Relaxed structures from a DFT study of interstitial C next to interstitial O in SiC (P63mc)

They can include metastable forms and reference structures, such as a clean host or a free molecule. Learned potentials proposed many of the starting structures, and made any amorphous part.

A periodic cell (C201OSi200, charge +2), relaxed in HSE06:
402
Lattice="15.3642 0 0 -7.6821 13.3058 0 0 0 20.1129" pbc="T T T"
C 4.608 2.648 1.84
C 7.682 2.648 1.84
C -3.082 10.574 1.819
C 0.009 10.574 1.819
C -1.537 13.194 1.755
C -4.631 13.303 1.844
C 1.557 13.303 1.844
C 1.546 2.646 1.888
C 10.745 2.646 1.888
C 13.828 2.648 1.887
C 0.002 5.302 1.884
C 3.081 5.299 1.888
C 6.145 5.308 1.895
C 9.21 5.299 1.888
C 12.288 5.302 1.884
C -1.537 7.951 1.869
C 1.543 7.952 1.875
C 4.61 7.972 1.887
C 7.681 7.972 1.887
C 10.748 7.952 1.875
C 3.073 10.633 1.88
C 6.145 10.637 1.884
C 9.218 10.633 1.88
C 4.61 13.297 1.883
C 7.68 13.297 1.883
Si 6.145 1.707 2.152
Si -3.147 12.332 2.358
Si 0.074 12.332 2.358
Si 0.002 1.764 2.513
Si 3.084 1.764 2.503
Si 9.207 1.764 2.503
Si 12.289 1.764 2.513
Si -1.537 4.421 2.513
Si 1.539 4.422 2.514
Si 4.616 4.419 2.513
Si 7.675 4.419 2.513
Si 10.752 4.422 2.514
Si -3.076 7.074 2.506
Si 0.003 7.074 2.506
Si 3.079 7.077 2.511
Si 6.145 7.091 2.517
Si 9.212 7.077 2.511
Si -4.623 9.719 2.493
Si -1.537 9.718 2.473
Si 1.55 9.719 2.493
Si 4.612 9.749 2.511
Si 7.679 9.749 2.511
Si -6.156 12.407 2.505
Si 3.082 12.407 2.505
Si 6.145 12.411 2.512
O 6.145 1.236 3.761
C -3.181 12.281 4.248
C 0.108 12.281 4.248
C 0.007 1.771 4.408
C 3.117 1.778 4.417
C 9.174 1.778 4.417
C 12.284 1.771 4.408
C -1.537 4.428 4.406
C 1.541 4.429 4.41
C 4.613 4.44 4.423
C 7.678 4.44 4.423
C 10.75 4.429 4.41
C -3.076 7.083 4.4
C 0.003 7.083 4.4
C 3.08 7.089 4.405
C 6.145 7.1 4.412
C 9.211 7.089 4.405
C -4.63 9.718 4.39
C -1.537 9.732 4.376
C 1.556 9.718 4.39
C 4.609 9.761 4.405
C 7.682 9.761 4.405
C -6.138 12.424 4.405
C 3.064 12.424 4.405
C 6.145 12.42 4.406
Si -1.537 12.926 4.384
Si 0 -0.001 5.03
Si 12.291 -0.001 5.03
Si -1.537 2.66 5.031
Si 1.533 2.664 5.038
Si 10.758 2.664 5.038
Si -0.002 5.315 5.03
Si 3.06 5.336 5.04
Si 6.145 5.343 5.05
Si 9.231 5.336 5.04
Si 12.293 5.315 5.03
Si -1.537 7.96 5.018
Si 1.542 7.963 5.025
Si 4.608 7.989 5.032
Si 7.682 7.989 5.032
Si 10.749 7.963 5.025
Si -3.098 10.569 4.999
Si 0.025 10.569 4.999
Si 3.072 10.641 5.024
Si 6.145 10.647 5.028
Si 9.219 10.641 5.024
Si -4.6 13.303 5.02
Si 1.527 13.303 5.02
C 6.145 1.827 5.079
Si 4.492 2.774 5.205
Si 7.799 2.774 5.205
C 6.145 0.617 5.836
C 0.003 0.009 6.914
C 3.104 0.025 6.919
C 9.187 0.025 6.919
C 12.288 0.009 6.914
C -1.537 2.667 6.915
C 1.537 2.677 6.927
C 10.754 2.677 6.927
C -3.071 5.332 6.916
C -0.002 5.332 6.916
C 6.145 5.348 6.934
C 3.061 5.353 6.928
C 9.23 5.353 6.928
C -4.602 8.004 6.911
C -1.537 7.997 6.904
C 1.529 8.004 6.911
C 4.606 8.001 6.916
C 7.685 8.001 6.916
C -6.138 10.662 6.91
C -3.067 10.681 6.886
C -0.006 10.681 6.886
C 3.065 10.662 6.91
C 6.145 10.656 6.913
C 4.562 2.744 7.048
C 7.729 2.744 7.047
C 6.145 0.165 7.141
Si 13.828 0.896 7.548
Si -1.537 6.221 7.545
Si -3.067 8.89 7.538
Si -0.007 8.89 7.538
Si 3.068 8.887 7.545
Si 6.145 8.885 7.547
Si 9.223 8.887 7.545
Si -4.607 11.549 7.548
Si 1.534 11.549 7.548
Si 4.608 11.541 7.545
Si 7.682 11.541 7.545
Si 1.53 0.9 7.551
Si 10.761 0.9 7.551
Si -0.009 3.559 7.551
Si 3.022 3.612 7.618
Si 6.145 3.611 7.628
Si 9.269 3.612 7.618
Si 12.299 3.559 7.551
Si 1.523 6.236 7.552
Si 4.601 6.237 7.561
Si 7.689 6.237 7.561
Si 10.768 6.236 7.552
Si -1.537 11.559 7.55
Si 4.519 0.996 7.691
Si 7.772 0.996 7.691
C 1.535 0.901 9.442
C 10.756 0.901 9.442
C 13.828 0.897 9.436
C -0.004 3.56 9.44
C 12.295 3.56 9.44
C -1.537 6.225 9.433
C 1.529 6.23 9.44
C 4.606 6.225 9.448
C 7.685 6.225 9.448
C 10.761 6.23 9.44
C -3.07 8.894 9.427
C -0.004 8.894 9.427
C 3.07 8.885 9.434
C 6.145 8.882 9.436
C 9.221 8.885 9.434
C 4.608 11.542 9.434
C 7.682 11.542 9.434
C -4.608 11.551 9.437
C -1.537 11.563 9.434
C 1.534 11.551 9.437
C 4.584 0.921 9.527
C 7.707 0.921 9.527
C 3.051 3.58 9.487
C 6.145 3.572 9.494
C 9.24 3.58 9.487
Si -0.004 0.008 10.062
Si 3.051 0.008 10.096
Si 6.145 0.023 10.096
Si 9.24 0.008 10.096
Si 12.295 0.008 10.062
Si -1.537 2.67 10.064
Si 1.522 2.675 10.081
Si 4.594 2.703 10.116
Si 7.697 2.703 10.116
Si 10.769 2.675 10.081
Si -3.07 5.336 10.062
Si -0.004 5.336 10.062
Si 3.062 5.353 10.084
Si 6.145 5.353 10.087
Si 9.228 5.353 10.084
Si -4.606 8.003 10.058
Si -1.537 7.999 10.054
Si 1.532 8.003 10.058
Si 4.608 8.001 10.063
Si 7.683 8.001 10.063
Si -6.147 10.656 10.059
Si -3.073 10.663 10.06
Si 0 10.663 10.06
Si 3.074 10.656 10.059
Si 6.145 10.655 10.059
C -0.002 0.007 11.945
C 12.293 0.007 11.945
C -1.537 2.667 11.946
C -3.072 5.33 11.944
C -0.002 5.33 11.944
C -4.607 7.995 11.94
C -1.537 7.992 11.936
C 1.534 7.995 11.94
C 4.608 7.995 11.946
C 7.683 7.995 11.946
C -6.147 10.654 11.942
C -3.072 10.656 11.94
C -0.001 10.656 11.94
C 3.073 10.654 11.942
C 6.145 10.653 11.942
C 3.064 0.006 11.966
C 6.145 0.011 11.964
C 9.227 0.006 11.966
C 1.53 2.667 11.958
C 4.605 2.68 11.98
C 7.686 2.68 11.98
C 10.761 2.667 11.958
C 3.07 5.339 11.96
C 6.145 5.34 11.963
C 9.221 5.339 11.96
Si -0.005 1.778 12.58
Si 3.066 1.783 12.589
Si 6.145 1.788 12.592
Si 9.225 1.783 12.589
Si 12.296 1.778 12.58
Si -1.537 4.441 12.574
Si 1.533 4.445 12.58
Si 10.758 4.445 12.58
Si 4.607 4.456 12.593
Si 7.684 4.456 12.593
Si -3.073 7.104 12.569
Si -0.001 7.104 12.569
Si 3.071 7.111 12.578
Si 6.145 7.113 12.581
Si 9.22 7.111 12.578
Si -4.611 9.765 12.569
Si -1.537 9.764 12.567
Si 1.537 9.765 12.569
Si 4.61 9.766 12.573
Si 7.681 9.766 12.573
Si -6.154 12.422 12.582
Si -3.077 12.424 12.581
Si 0.003 12.424 12.581
Si 3.08 12.422 12.582
Si 6.145 12.424 12.573
C -0.003 1.773 14.467
C 3.07 1.775 14.472
C 6.145 1.776 14.473
C 9.221 1.775 14.472
C 12.294 1.773 14.467
C -1.537 4.435 14.464
C 1.536 4.437 14.467
C 4.609 4.443 14.475
C 7.682 4.443 14.475
C 10.755 4.437 14.467
C -3.074 7.096 14.458
C 0.001 7.096 14.458
C 3.074 7.101 14.465
C 6.145 7.103 14.469
C 9.217 7.101 14.465
C -4.613 9.757 14.456
C -1.537 9.757 14.455
C 1.54 9.757 14.456
C 4.61 9.759 14.463
C 7.68 9.759 14.463
C -6.151 12.417 14.467
C -3.075 12.418 14.464
C 0.002 12.418 14.464
C 3.078 12.417 14.467
C 6.145 12.418 14.463
Si -1.537 2.661 15.087
Si 1.532 2.662 15.084
Si 4.607 2.665 15.084
Si 7.684 2.665 15.084
Si 10.759 2.662 15.084
Si -3.073 5.323 15.083
Si -0.001 5.323 15.083
Si 3.071 5.327 15.086
Si 6.145 5.33 15.09
Si 9.22 5.327 15.086
Si -1.537 7.98 15.073
Si 1.538 7.983 15.079
Si 4.609 7.987 15.087
Si 7.682 7.987 15.087
Si 10.753 7.983 15.079
Si -3.077 10.639 15.071
Si 0.004 10.639 15.071
Si 3.075 10.642 15.081
Si 6.145 10.645 15.084
Si 9.215 10.642 15.081
Si -4.614 13.304 15.08
Si -1.537 13.303 15.077
Si 1.541 13.304 15.08
Si 4.612 13.304 15.085
Si 7.678 13.304 15.085
C 1.533 2.657 16.967
C 4.607 2.658 16.966
C 7.683 2.658 16.966
C 10.758 2.657 16.967
C 13.828 2.656 16.972
C 0 5.315 16.969
C 3.073 5.319 16.97
C 6.145 5.322 16.972
C 9.218 5.319 16.97
C 12.29 5.315 16.969
C -1.537 7.97 16.956
C 1.54 7.973 16.963
C 4.61 7.979 16.973
C 7.681 7.979 16.973
C 10.75 7.973 16.963
C -3.08 10.628 16.951
C 0.007 10.628 16.951
C 3.076 10.636 16.966
C 6.145 10.639 16.97
C 9.215 10.636 16.966
C -4.614 13.298 16.962
C -1.537 13.293 16.958
C 1.541 13.298 16.962
C 4.612 13.299 16.969
C 7.679 13.299 16.969
Si 1.53 0.882 17.586
Si 4.605 0.878 17.57
Si 7.686 0.878 17.57
Si 10.761 0.882 17.586
Si 13.828 0.881 17.597
Si -0.002 3.542 17.597
Si 3.066 3.545 17.584
Si 6.145 3.547 17.582
Si 9.224 3.545 17.584
Si 12.292 3.542 17.597
Si -1.537 6.198 17.591
Si 1.537 6.2 17.594
Si 4.609 6.205 17.598
Si 7.682 6.205 17.598
Si 10.754 6.2 17.594
Si -3.075 8.85 17.576
Si 0.001 8.85 17.576
Si 3.073 8.862 17.594
Si 6.145 8.865 17.598
Si 9.218 8.862 17.594
Si -4.613 11.52 17.58
Si -1.537 11.503 17.552
Si 1.539 11.52 17.58
Si 4.61 11.525 17.595
Si 7.681 11.525 17.595
C -1.537 11.473 19.428
C 1.529 0.88 19.476
C 4.608 0.869 19.461
C 7.683 0.869 19.461
C 10.762 0.88 19.476
C 13.828 0.877 19.49
C 0 3.534 19.492
C 3.064 3.54 19.476
C 6.145 3.541 19.475
C 9.227 3.54 19.476
C 12.291 3.534 19.492
C -1.537 6.186 19.484
C 1.539 6.19 19.488
C 4.61 6.199 19.494
C 7.681 6.199 19.494
C 10.752 6.19 19.488
C -3.076 8.832 19.463
C 0.003 8.832 19.463
C 3.073 8.858 19.488
C 6.145 8.861 19.492
C 9.218 8.858 19.488
C -4.61 11.516 19.473
C 1.537 11.516 19.473
C 4.609 11.522 19.488
C 7.682 11.522 19.488
Si -1.537 13.236 19.995
Si 1.533 2.649 20.105
Si 10.757 2.649 20.105
Si 13.828 2.649 20.11
Si 4.595 2.657 20.051
Si 7.696 2.657 20.051
Si 0.001 5.306 20.107
Si 3.074 5.31 20.108
Si 6.145 5.314 20.109
Si 9.217 5.31 20.108
Si 12.29 5.306 20.107
Si -1.537 7.955 20.091
Si 1.54 7.961 20.099
Si 4.61 7.974 20.11
Si 7.681 7.974 20.11
Si 10.751 7.961 20.099
Si -3.078 10.598 20.053
Si 0.005 10.598 20.053
Si 3.075 10.632 20.101
Si 6.145 10.635 20.108
Si 9.216 10.632 20.101
Si -4.623 13.297 20.069
Si 1.55 13.297 20.069
Si 4.612 13.295 20.105
Si 7.679 13.295 20.105

A periodic cell (C201OSi200, charge +1, net moment 1 μB), relaxed in HSE06:
402
Lattice="15.3642 0 0 -7.6821 13.3058 0 0 0 20.1129" pbc="T T T"
Si 13.828 2.648 0
Si 6.146 5.314 -0.001
Si 4.61 7.974 -0.001
Si 7.681 7.974 -0.001
C -1.537 13.194 1.741
C 4.609 2.649 1.841
C 7.681 2.649 1.841
C -3.08 10.572 1.814
C 0.007 10.572 1.814
C -4.626 13.3 1.844
C 1.553 13.3 1.844
C 1.547 2.645 1.888
C 10.744 2.645 1.888
C 13.828 2.647 1.888
C 0.003 5.301 1.883
C 3.08 5.299 1.887
C 6.146 5.309 1.895
C 9.211 5.299 1.887
C 12.288 5.301 1.883
C -1.537 7.948 1.867
C 1.542 7.952 1.874
C 4.61 7.973 1.887
C 7.681 7.973 1.887
C 10.749 7.952 1.874
C 3.072 10.633 1.879
C 6.146 10.637 1.885
C 9.219 10.633 1.879
C 4.609 13.296 1.884
C 7.682 13.296 1.884
Si 6.145 1.7 2.159
Si -3.135 12.331 2.365
Si 0.061 12.331 2.365
Si 0.003 1.763 2.515
Si 3.088 1.761 2.509
Si 9.203 1.761 2.509
Si 12.288 1.763 2.515
Si -1.537 4.42 2.514
Si 1.54 4.42 2.516
Si 4.615 4.42 2.52
Si 7.676 4.42 2.52
Si 10.751 4.42 2.516
Si -3.076 7.072 2.507
Si 0.003 7.072 2.507
Si 3.078 7.078 2.513
Si 6.146 7.091 2.519
Si 9.213 7.078 2.513
Si -4.62 9.72 2.494
Si -1.537 9.717 2.473
Si 1.546 9.72 2.494
Si 4.61 9.75 2.513
Si 7.681 9.75 2.513
Si -6.15 12.407 2.509
Si 3.077 12.407 2.509
Si 6.146 12.411 2.514
O 6.145 1.237 3.756
C -3.171 12.268 4.239
C 0.097 12.269 4.239
C 0.007 1.771 4.409
C 3.116 1.776 4.417
C 9.175 1.776 4.417
C 12.284 1.771 4.409
C -1.537 4.426 4.407
C 1.542 4.428 4.411
C 10.75 4.428 4.411
C 4.603 4.457 4.423
C 7.688 4.457 4.423
C -3.076 7.08 4.4
C 0.003 7.08 4.4
C 3.076 7.094 4.406
C 6.145 7.104 4.412
C 9.215 7.094 4.406
C -4.628 9.717 4.389
C -1.537 9.723 4.374
C 1.555 9.717 4.389
C 4.608 9.762 4.405
C 7.683 9.762 4.405
C -6.131 12.425 4.406
C 3.058 12.425 4.406
C 6.145 12.421 4.407
Si -1.537 12.953 4.452
C 6.145 1.897 5.049
Si 1.541 2.658 5.039
Si 10.751 2.658 5.039
Si 13.828 2.657 5.031
Si -0.001 5.312 5.03
Si 3.061 5.34 5.04
Si 6.145 5.341 5.048
Si 9.23 5.34 5.04
Si 12.292 5.312 5.03
Si -1.537 7.958 5.018
Si 1.541 7.965 5.026
Si 4.607 7.99 5.031
Si 7.684 7.99 5.031
Si 10.75 7.965 5.026
Si -6.142 10.643 5.023
Si -3.094 10.571 4.995
Si 0.021 10.571 4.995
Si 3.069 10.643 5.023
Si 6.146 10.648 5.028
Si -7.677 13.304 5.029
Si -4.576 13.3 5.021
Si 1.502 13.3 5.021
Si 4.604 13.304 5.029
Si 4.51 2.773 5.196
Si 7.781 2.772 5.196
C 6.144 0.654 5.849
C 0.004 0.008 6.914
C 3.102 0.02 6.918
C 9.189 0.02 6.918
C 12.287 0.008 6.914
C -1.537 2.666 6.915
C 1.537 2.675 6.928
C 10.754 2.675 6.928
C -3.071 5.331 6.916
C -0.002 5.331 6.916
C 6.146 5.345 6.934
C 3.059 5.351 6.929
C 9.232 5.351 6.929
C -4.601 8.003 6.912
C -1.537 7.996 6.905
C 1.528 8.003 6.912
C 4.606 7.999 6.917
C 7.685 7.999 6.917
C -6.138 10.659 6.91
C -3.063 10.681 6.886
C -0.011 10.681 6.886
C 3.065 10.659 6.91
C 6.146 10.655 6.913
C 4.56 2.736 7.05
C 7.731 2.736 7.05
C 6.146 0.165 7.194
Si 1.538 0.897 7.547
Si 10.753 0.897 7.547
Si 13.828 0.893 7.545
Si -0.006 3.557 7.549
Si 12.297 3.557 7.549
Si -1.537 6.221 7.543
Si -3.065 8.895 7.535
Si -0.008 8.895 7.535
Si 3.067 8.886 7.543
Si 6.146 8.884 7.546
Si 9.224 8.886 7.543
Si 4.607 11.54 7.543
Si 7.684 11.54 7.543
Si -4.603 11.551 7.544
Si 1.53 11.551 7.544
Si 3.031 3.603 7.616
Si 6.145 3.597 7.622
Si 9.26 3.603 7.616
Si 1.524 6.234 7.551
Si 4.602 6.232 7.558
Si 7.689 6.232 7.558
Si 10.767 6.234 7.551
Si -1.537 11.587 7.553
Si 4.546 0.967 7.685
Si 7.745 0.967 7.685
C 1.534 0.901 9.441
C 10.757 0.901 9.441
C 13.828 0.896 9.436
C -0.005 3.56 9.44
C 12.296 3.56 9.44
C -1.537 6.226 9.434
C 1.529 6.231 9.441
C 4.606 6.224 9.448
C 7.685 6.224 9.448
C 10.763 6.231 9.441
C -3.069 8.896 9.427
C -0.004 8.896 9.427
C 3.07 8.885 9.434
C 6.146 8.882 9.436
C 9.221 8.885 9.434
C 4.608 11.542 9.434
C 7.683 11.542 9.434
C -4.607 11.552 9.437
C -1.537 11.566 9.441
C 1.534 11.552 9.437
C 4.574 0.928 9.538
C 7.717 0.928 9.538
C 3.048 3.583 9.488
C 6.146 3.57 9.495
C 9.243 3.582 9.488
Si -0.003 0.009 10.059
Si 3.054 0.013 10.096
Si 6.146 0.034 10.091
Si 9.238 0.013 10.096
Si 12.294 0.009 10.059
Si -1.537 2.67 10.061
Si 1.523 2.674 10.078
Si 4.592 2.701 10.114
Si 7.699 2.701 10.114
Si 10.768 2.674 10.078
Si -3.069 5.336 10.06
Si -0.004 5.336 10.06
Si 6.146 5.349 10.084
Si 3.062 5.353 10.082
Si 9.229 5.353 10.082
Si -4.604 8.004 10.055
Si -1.537 8.001 10.051
Si 1.531 8.004 10.055
Si 4.607 8 10.061
Si 7.684 8 10.061
Si -6.145 10.658 10.056
Si -3.071 10.667 10.058
Si -0.002 10.667 10.058
Si 3.072 10.658 10.056
Si 6.146 10.655 10.057
C -0.002 0.006 11.944
C 12.293 0.006 11.944
C -1.537 2.667 11.946
C -3.072 5.33 11.943
C -0.002 5.33 11.943
C -4.607 7.995 11.94
C -1.537 7.993 11.936
C 1.534 7.995 11.94
C 4.608 7.995 11.945
C 7.683 7.995 11.945
C -6.147 10.654 11.941
C -3.073 10.657 11.941
C 0 10.657 11.941
C 3.074 10.654 11.941
C 6.146 10.653 11.942
C 3.061 0.005 11.969
C 6.146 0.013 11.966
C 9.23 0.005 11.969
C 1.53 2.667 11.957
C 4.605 2.683 11.983
C 7.686 2.683 11.983
C 10.761 2.667 11.957
C 3.07 5.34 11.96
C 6.146 5.341 11.963
C 9.221 5.34 11.96
Si -0.004 1.778 12.578
Si 3.067 1.783 12.588
Si 6.146 1.79 12.591
Si 9.224 1.783 12.588
Si 12.295 1.778 12.578
Si -1.537 4.441 12.573
Si 1.534 4.445 12.578
Si 10.757 4.445 12.578
Si 4.607 4.456 12.592
Si 7.684 4.456 12.592
Si -3.073 7.104 12.567
Si -0.001 7.104 12.567
Si 3.071 7.112 12.576
Si 6.146 7.113 12.58
Si 9.22 7.112 12.576
Si -4.61 9.766 12.567
Si -1.537 9.765 12.566
Si 1.537 9.767 12.567
Si 4.61 9.766 12.571
Si 7.681 9.766 12.571
Si -6.154 12.422 12.581
Si -3.076 12.427 12.579
Si 0.003 12.427 12.579
Si 3.08 12.422 12.581
Si 6.146 12.424 12.572
C -0.003 1.773 14.467
C 3.07 1.776 14.472
C 6.146 1.778 14.474
C 9.221 1.776 14.472
C 12.294 1.773 14.467
C -1.537 4.435 14.464
C 1.536 4.438 14.467
C 4.609 4.444 14.476
C 7.682 4.444 14.476
C 10.755 4.438 14.467
C -3.074 7.096 14.457
C 0.001 7.096 14.457
C 3.074 7.102 14.464
C 6.146 7.104 14.468
C 9.217 7.102 14.464
C -4.613 9.757 14.456
C -1.537 9.757 14.454
C 1.54 9.757 14.456
C 4.611 9.759 14.462
C 7.68 9.759 14.462
C -6.152 12.417 14.468
C -3.075 12.418 14.464
C 0.002 12.418 14.464
C 3.079 12.417 14.468
C 6.146 12.418 14.463
Si -1.537 2.661 15.086
Si 1.532 2.662 15.084
Si 4.607 2.666 15.083
Si 7.684 2.666 15.083
Si 10.759 2.662 15.084
Si -3.073 5.322 15.082
Si -0.001 5.322 15.082
Si 3.071 5.328 15.086
Si 6.146 5.331 15.09
Si 9.22 5.328 15.086
Si -1.537 7.98 15.072
Si 1.538 7.983 15.078
Si 4.609 7.987 15.086
Si 7.682 7.987 15.086
Si 10.753 7.983 15.078
Si -3.077 10.64 15.07
Si 0.004 10.64 15.07
Si 3.076 10.642 15.081
Si 6.146 10.645 15.083
Si 9.215 10.642 15.081
Si -4.614 13.304 15.079
Si -1.537 13.304 15.076
Si 1.541 13.304 15.079
Si 4.613 13.304 15.085
Si 7.679 13.304 15.085
C -3.08 10.628 16.949
C 0.007 10.628 16.949
C 1.533 2.657 16.967
C 4.607 2.659 16.966
C 7.684 2.659 16.966
C 10.758 2.657 16.967
C 13.828 2.656 16.972
C 0.001 5.315 16.968
C 3.073 5.319 16.97
C 6.146 5.322 16.973
C 9.218 5.319 16.97
C 12.291 5.315 16.968
C -1.537 7.97 16.954
C 1.541 7.973 16.962
C 4.61 7.979 16.972
C 7.681 7.979 16.972
C 10.75 7.973 16.962
C 3.076 10.636 16.966
C 6.146 10.639 16.97
C 9.215 10.636 16.966
C -4.615 13.298 16.961
C -1.537 13.294 16.957
C 1.541 13.298 16.961
C 4.612 13.299 16.969
C 7.679 13.299 16.969
Si 1.531 0.882 17.588
Si 4.605 0.879 17.57
Si 7.686 0.879 17.57
Si 10.76 0.882 17.588
Si 13.828 0.881 17.598
Si -0.001 3.541 17.598
Si 3.067 3.545 17.586
Si 6.146 3.547 17.584
Si 9.224 3.545 17.586
Si 12.292 3.541 17.598
Si -1.537 6.197 17.591
Si 1.536 6.2 17.595
Si 4.609 6.205 17.6
Si 7.682 6.205 17.6
Si 10.755 6.2 17.595
Si -3.075 8.85 17.576
Si 0.001 8.85 17.576
Si 3.073 8.862 17.595
Si 6.146 8.865 17.599
Si 9.218 8.862 17.595
Si -4.612 11.521 17.581
Si -1.537 11.503 17.551
Si 1.539 11.521 17.581
Si 4.61 11.525 17.596
Si 7.681 11.525 17.596
C -1.537 11.473 19.424
C 1.53 0.879 19.477
C 4.607 0.871 19.458
C 7.684 0.871 19.458
C 10.762 0.879 19.477
C 13.828 0.876 19.491
C 0 3.533 19.492
C 3.064 3.54 19.476
C 6.146 3.542 19.475
C 9.227 3.54 19.476
C 12.291 3.533 19.492
C -1.537 6.185 19.483
C 1.539 6.19 19.487
C 4.61 6.199 19.494
C 7.681 6.199 19.494
C 10.752 6.19 19.487
C -3.076 8.831 19.461
C 0.002 8.831 19.461
C 3.073 8.857 19.488
C 6.146 8.861 19.492
C 9.218 8.857 19.488
C -4.61 11.516 19.472
C 1.537 11.516 19.472
C 4.609 11.522 19.489
C 7.682 11.522 19.489
Si -1.537 13.238 19.994
Si 1.535 2.648 20.108
Si 10.756 2.648 20.108
Si 4.596 2.657 20.056
Si 7.695 2.657 20.056
Si 0.001 5.305 20.109
Si 3.074 5.31 20.11
Si 9.217 5.31 20.11
Si 12.29 5.305 20.109
Si -1.537 7.955 20.092
Si 1.539 7.961 20.1
Si 10.752 7.961 20.1
Si -3.077 10.597 20.053
Si 0.003 10.597 20.053
Si 3.074 10.632 20.103
Si 6.146 10.635 20.11
Si 9.217 10.632 20.103
Si -4.621 13.297 20.073
Si 1.547 13.297 20.073
Si 4.611 13.295 20.108
Si 7.68 13.295 20.108
